Relaxed surfaces of Tm3Al5O12 (Ia-3d)

Miller indices refer to the conventional cell with roughly a = 11.9 Å. A slab's termination, or an adsorbate's site, needn't be the most stable one. Unless it was free, the lattice is the bulk crystal's, which may come from another functional.

A (100) slab (40 Al, 96 O and 24 Tm atoms), relaxed in r2SCAN with the first 68 atoms held:
160
Lattice="11.8941 0 0 0 11.8941 0 0 0 27.1941" pbc="T T F"
O 10.116 0.353 11.489
O 1.779 5.594 11.489
O 7.726 6.3 11.489
O 4.168 11.541 11.489
O 0.621 1.779 11.757
O 11.273 4.168 11.757
O 5.326 7.726 11.757
O 6.569 10.116 11.757
Al 0 0 12.11
Al 5.947 0 12.11
Tm 2.974 1.487 12.11
Al 8.921 1.487 12.11
Al 2.974 4.46 12.11
Tm 8.921 4.46 12.11
Al 0 5.947 12.11
Al 5.947 5.947 12.11
Tm 2.974 7.434 12.11
Al 8.921 7.434 12.11
Al 2.974 10.407 12.11
Tm 8.921 10.407 12.11
O 5.326 1.779 12.463
O 6.569 4.168 12.463
O 0.621 7.726 12.463
O 11.273 10.116 12.463
O 7.726 0.353 12.732
O 4.168 5.594 12.732
O 10.116 6.3 12.732
O 1.779 11.541 12.732
O 9.542 2.621 13.305
O 2.352 3.326 13.305
O 8.299 8.568 13.305
O 3.595 9.273 13.305
Tm 0 2.974 13.597
Al 5.947 2.974 13.597
Al 0 8.921 13.597
Tm 5.947 8.921 13.597
O 11.541 0.621 13.889
O 0.353 5.326 13.889
O 6.3 6.569 13.889
O 5.594 11.273 13.889
O 3.326 1.195 14.462
O 8.568 4.752 14.462
O 2.621 7.142 14.462
O 9.273 10.699 14.462
O 7.142 2.352 14.731
O 4.752 3.595 14.731
O 10.699 8.299 14.731
O 1.195 9.542 14.731
Tm 1.487 0 15.084
Al 4.46 0 15.084
Tm 7.434 0 15.084
Al 10.407 0 15.084
Al 2.974 2.974 15.084
Al 8.921 2.974 15.084
Al 1.487 5.947 15.084
Tm 4.46 5.947 15.084
Al 7.434 5.947 15.084
Tm 10.407 5.947 15.084
Al 2.974 8.921 15.084
Al 8.921 8.921 15.084
O 1.195 2.352 15.437
O 10.699 3.595 15.437
O 4.752 8.299 15.437
O 7.142 9.542 15.437
O 9.273 1.195 15.705
O 2.621 4.752 15.705
O 8.568 7.142 15.705
O 3.326 10.699 15.705
Tm 0 2.974 7.801
O 0.216 0.821 7.946
O 11.678 5.126 7.946
O 5.659 6.361 7.916
Al 0 8.921 7.924
O 6.235 11.48 7.916
O 10.019 7.637 8.324
O 1.875 10.204 8.324
O 8.656 1.342 8.585
O 3.238 4.605 8.585
O 1.136 7.874 8.593
O 10.758 9.967 8.593
O 4.681 2.189 8.89
O 7.213 3.758 8.89
Al 7.446 0.096 8.979
Al 4.448 5.851 8.979
Al 10.544 6.053 8.975
Al 1.35 11.789 8.975
Tm 7.239 5.95 9.148
Tm 4.655 11.891 9.148
Tm 10.377 0.181 9.247
Tm 1.517 5.766 9.247
Al 3.125 2.885 9.273
Al 8.769 3.062 9.273
Al 2.888 8.883 9.253
Al 9.006 8.958 9.253
O 10.649 2.587 9.427
O 1.245 3.36 9.427
O 2.559 1.028 9.527
O 9.335 4.919 9.527
O 7.357 8.292 9.525
O 4.537 9.549 9.525
O 3.285 7.107 9.632
O 8.609 10.734 9.632
O 6.405 0.617 10.364
Tm 5.947 2.974 10.423
O 5.489 5.33 10.364
O 11.568 6.54 10.36
O 0.326 11.301 10.36
Al 5.947 8.921 10.459
Al 0 2.974 10.647
Tm 0 8.921 10.719
O 9.651 8.598 10.943
O 2.244 9.243 10.943
O 8.368 2.669 10.972
O 3.526 3.278 10.972
O 5.611 0.638 16.189
O 6.283 5.309 16.189
O 0.303 6.485 16.252
O 11.591 11.356 16.252
Tm 5.947 2.974 16.533
Al 5.947 8.921 16.523
Al 0 2.974 16.701
Tm 0 8.921 16.811
O 3.618 2.6 16.921
O 8.276 3.347 16.921
O 2.378 8.539 16.89
O 9.516 9.302 16.89
O 4.161 6.265 17.516
O 7.733 11.576 17.516
O 11.149 1.762 17.734
O 0.745 4.185 17.734
O 6.32 7.705 17.716
O 5.574 10.136 17.716
Al 5.907 0.03 17.839
Al 5.987 5.917 17.839
Al 11.847 0.038 17.993
O 1.823 0.663 17.984
Tm 8.958 1.486 18.019
Tm 2.936 4.461 18.019
O 10.071 5.284 17.984
Al 0.047 5.909 17.993
Tm 9.049 7.421 18.072
Tm 2.845 10.42 18.072
Al 2.97 7.45 18.168
Al 8.924 10.391 18.168
O 6.397 1.652 18.347
O 5.497 4.295 18.347
O 11.15 7.544 18.308
O 0.744 10.297 18.308
Al 3.357 1.524 18.386
Al 8.537 4.423 18.386
O 4.303 0.069 18.663
O 7.591 5.878 18.663
O 1.775 6.277 18.669
O 10.119 11.564 18.669
O 3.797 8.624 19.22
O 8.097 9.217 19.22
Tm 5.947 8.921 19.349
Al 5.947 2.974 19.385
O 4.054 2.691 19.567
O 7.84 3.256 19.567

A (110) slab (40 Al, 96 O and 24 Tm atoms), relaxed in r2SCAN:
160
Lattice="10.3006 0 0 -3.4335 9.7115 0 0 0 32.1208" pbc="T T F"
O 6.704 2.034 7.892
O -0.926 6.336 7.917
O 6.563 5.028 8.047
Al 8.322 5.041 8.002
O 1.516 3.752 8.107
O 5.64 7.869 8.145
O 2.282 8.305 8.412
Al 5.994 3.343 8.655
Al 5.333 6.295 8.728
O 8.996 0.885 8.764
Tm 2.466 2.086 8.8
O 4.293 3.28 8.839
Tm 0.022 8.067 8.784
Tm 6.798 0.352 9.016
Al 6.406 9.118 9.019
O 3.956 0.39 9.146
O -2.137 9.484 9.106
O -1.349 3.981 9.233
O 3.677 5.841 9.196
Tm 0.79 4.708 9.716
Al 2.782 7.24 9.689
Al 9.33 2.273 9.772
O 1.128 6.854 10.227
O 0.715 2.512 10.298
O 6.469 3.617 10.394
O 5.854 6.247 10.403
O -1.31 7.559 10.734
Al 4.235 0.754 10.814
Tm 4.305 4.185 10.816
O 3.685 8.117 10.926
O 6.334 8.817 10.909
Al -2.194 9.053 10.861
O 3.213 2.151 10.961
Tm 7.733 5.471 11.003
O 5.95 1.004 11.055
O 8.462 1.839 11.196
O 2.179 4.342 11.612
O -0.451 5.385 11.731
Al 5.232 7.354 11.751
Al 1.695 2.462 11.933
Al 6.882 2.467 11.86
Al 0.124 7.203 11.874
O 0.534 9.128 11.937
O 1.36 0.542 12.125
O 4.328 5.788 12.494
O 5.293 3.148 12.688
O 7.742 4.045 12.651
O 6.826 6.658 12.694
Tm 9.464 0.641 12.803
Tm 2.659 9.14 12.778
O 0.162 2.793 12.936
Al 2.632 5.496 12.876
O 1.664 6.958 12.874
Al -0.833 4.235 12.982
O 4.804 8.433 13.266
O 7.309 1.333 13.364
O -0.797 7.495 13.54
O 2.61 2.287 13.603
Tm 2.619 0.024 14.011
Al 4.321 2.448 13.973
Tm 6.02 4.902 13.972
Al -2.489 7.301 14.001
O 4.705 0.779 14.36
O -2.889 8.945 14.42
O 2.316 4.955 14.526
O -0.474 4.819 14.596
Al 4.376 7.934 14.933
O 9.468 1.371 15.013
Al 7.769 1.827 14.988
Tm 0.903 3.042 15.045
Tm 0.93 6.71 15.016
O 2.671 8.377 14.97
O 4.668 3.611 15.244
O 7.455 6.136 15.266
O 4.673 6.238 15.333
O 7.463 3.524 15.378
O 1.633 1.069 15.887
O 0.191 8.666 15.9
Al 5.209 0.012 16.046
Al 3.481 4.878 16.037
Al 0.058 0.012 16.075
Al -1.669 4.878 16.083
O 6.783 1.069 16.234
O 5.341 8.666 16.221
O 2.312 3.524 16.743
O -0.478 6.238 16.788
O -0.482 3.611 16.877
O 2.305 6.136 16.854
O 4.318 1.371 17.107
Al 2.619 1.827 17.133
Tm 6.053 3.042 17.075
Tm 6.08 6.71 17.104
Al -0.774 7.934 17.188
O -2.479 8.377 17.151
O 4.676 4.819 17.525
O 7.466 4.955 17.595
O 2.261 8.945 17.701
O 9.855 0.779 17.761
Tm 7.769 0.024 18.109
Al -0.829 2.448 18.147
Tm 0.87 4.902 18.149
Al 2.661 7.301 18.12
O 7.76 2.287 18.518
O 4.353 7.495 18.581
O 2.159 1.333 18.757
O -0.347 8.433 18.855
Al 4.317 4.235 19.139
O 5.312 2.793 19.184
Al 7.783 5.496 19.245
O 6.814 6.958 19.247
Tm 4.314 0.641 19.318
Tm -2.492 9.14 19.343
O 0.143 3.148 19.433
O 1.675 6.658 19.427
O 2.592 4.045 19.47
O -0.822 5.788 19.627
O 6.51 0.542 19.996
Al 6.845 2.462 20.188
Al 5.274 7.203 20.246
O 5.684 9.128 20.184
Al 1.732 2.467 20.261
O 4.699 5.385 20.389
Al 0.081 7.354 20.37
O 7.329 4.342 20.508
O 3.312 1.839 20.925
O 0.8 1.004 21.066
Tm 2.583 5.471 21.118
O 8.364 2.151 21.16
O -1.465 8.117 21.195
O 1.184 8.817 21.211
Al 9.385 0.754 21.307
Tm -0.845 4.185 21.304
Al 2.956 9.053 21.26
O 3.84 7.559 21.387
O 1.319 3.617 21.726
O 0.704 6.247 21.718
O 5.866 2.512 21.822
O 6.278 6.854 21.893
Al 4.18 2.273 22.349
Tm 5.94 4.708 22.405
Al -2.368 7.24 22.432
O 3.802 3.981 22.888
O -1.474 5.841 22.925
O 9.107 0.39 22.975
O 3.014 9.484 23.015
Tm 1.647 0.352 23.105
Al 1.256 9.118 23.102
Tm 7.617 2.086 23.32
O -0.857 3.28 23.281
Tm 5.173 8.067 23.336
O 3.846 0.885 23.357
Al 0.183 6.295 23.393
Al 0.843 3.343 23.466
O -2.868 8.305 23.709
O 6.666 3.752 24.014
O 0.49 7.869 23.975
O 1.413 5.028 24.074
Al 3.172 5.041 24.119
O 1.554 2.034 24.229
O 4.224 6.336 24.203

A (100) slab (40 Al, 96 O and 24 Tm atoms), relaxed in r2SCAN with the first 64 atoms held:
160
Lattice="11.8941 0 0 0 11.8941 0 0 0 26.9023" pbc="T T F"
O 1.779 0.353 11.489
O 10.116 5.594 11.489
O 4.168 6.3 11.489
O 7.726 11.541 11.489
O 11.273 1.779 11.757
O 0.621 4.168 11.757
O 6.569 7.726 11.757
O 5.326 10.116 11.757
Al 0 0 12.11
Al 5.947 0 12.11
Al 2.974 1.487 12.11
Tm 8.921 1.487 12.11
Tm 2.974 4.46 12.11
Al 8.921 4.46 12.11
Al 0 5.947 12.11
Al 5.947 5.947 12.11
Al 2.974 7.434 12.11
Tm 8.921 7.434 12.11
Tm 2.974 10.407 12.11
Al 8.921 10.407 12.11
O 6.569 1.779 12.463
O 5.326 4.168 12.463
O 11.273 7.726 12.463
O 0.621 10.116 12.463
O 4.168 0.353 12.732
O 7.726 5.594 12.732
O 1.779 6.3 12.732
O 10.116 11.541 12.732
O 2.352 2.621 13.305
O 9.542 3.326 13.305
O 3.595 8.568 13.305
O 8.299 9.273 13.305
Tm 0 2.974 13.597
Al 5.947 2.974 13.597
Al 0 8.921 13.597
Tm 5.947 8.921 13.597
O 0.353 0.621 13.889
O 11.541 5.326 13.889
O 5.594 6.569 13.889
O 6.3 11.273 13.889
O 8.568 1.195 14.462
O 3.326 4.752 14.462
O 9.273 7.142 14.462
O 2.621 10.699 14.462
O 4.752 2.352 14.731
O 7.142 3.595 14.731
O 1.195 8.299 14.731
O 10.699 9.542 14.731
Al 1.487 0 15.084
Tm 4.46 0 15.084
Al 7.434 0 15.084
Tm 10.407 0 15.084
Al 2.974 2.974 15.084
Al 8.921 2.974 15.084
Tm 1.487 5.947 15.084
Al 4.46 5.947 15.084
Tm 7.434 5.947 15.084
Al 10.407 5.947 15.084
Al 2.974 8.921 15.084
Al 8.921 8.921 15.084
O 10.699 2.352 15.437
O 1.195 3.595 15.437
O 7.142 8.299 15.437
O 4.752 9.542 15.437
Al 5.947 2.974 7.421
Al 0 8.921 7.421
Tm 0 2.974 7.809
Tm 5.947 8.921 7.809
O 11.585 0.831 7.96
O 0.309 5.116 7.96
O 6.256 6.778 7.96
O 5.638 11.063 7.96
O 3.283 1.234 8.553
O 8.611 4.713 8.553
O 2.664 7.181 8.553
O 9.23 10.66 8.553
O 7.135 2.328 8.695
O 4.759 3.619 8.695
O 10.706 8.275 8.695
O 1.188 9.566 8.695
Al 10.407 0.016 9.013
Al 1.487 5.931 9.013
Al 7.434 5.963 9.013
Al 4.46 11.878 9.013
Tm 1.463 0.045 9.227
Tm 10.431 5.902 9.227
Tm 4.484 5.992 9.227
Tm 7.41 11.849 9.227
Al 3.141 2.928 9.269
Al 8.753 3.019 9.269
Al 2.806 8.875 9.269
Al 9.088 8.966 9.269
O 1.252 2.509 9.416
O 10.642 3.438 9.416
O 4.695 8.456 9.416
O 7.199 9.385 9.416
O 9.229 1.222 9.578
O 2.665 4.725 9.578
O 8.612 7.169 9.578
O 3.282 10.672 9.578
O 5.57 0.6 10.268
O 6.325 5.347 10.268
O 0.377 6.547 10.268
O 11.517 11.295 10.268
Tm 5.947 2.974 10.649
Tm 0 8.921 10.649
Al 0 2.974 10.661
Al 5.947 8.921 10.661
O 3.645 2.62 10.935
O 8.249 3.327 10.935
O 2.302 8.567 10.935
O 9.592 9.275 10.935
O 2.641 1.185 15.619
O 9.253 4.762 15.619
O 3.306 7.132 15.619
O 8.588 10.709 15.619
O 6.283 0.683 16.169
O 5.611 5.264 16.169
O 11.558 6.63 16.169
O 0.336 11.211 16.169
Al 0 2.974 16.668
Al 5.947 8.921 16.668
O 8.311 2.608 16.812
Tm 5.947 2.974 16.782
O 3.583 3.339 16.812
O 9.531 8.555 16.812
Tm 0 8.921 16.782
O 2.364 9.286 16.812
O 10.15 0.44 17.422
O 1.744 5.507 17.422
O 7.691 6.387 17.422
O 4.203 11.454 17.422
O 0.652 1.667 17.576
O 11.242 4.281 17.576
O 5.295 7.614 17.576
O 6.599 10.228 17.576
Al 6.02 0.03 17.872
Al 5.874 5.917 17.872
Al 11.821 5.977 17.872
Al 0.073 11.864 17.872
Tm 2.883 1.507 18.07
Al 8.889 1.523 18.113
Al 3.005 4.424 18.113
Tm 9.011 4.44 18.07
Tm 3.064 7.454 18.07
Al 8.952 7.47 18.113
Al 2.942 10.371 18.113
Tm 8.83 10.387 18.07
O 5.174 1.596 18.324
O 6.72 4.351 18.324
O 0.773 7.543 18.324
O 11.121 10.298 18.324
O 7.684 0.354 18.563
O 4.21 5.593 18.563
O 10.157 6.302 18.563
O 1.737 11.54 18.563
O 9.407 2.734 19.23
O 2.487 3.213 19.23
O 8.434 8.681 19.23
O 3.46 9.16 19.23
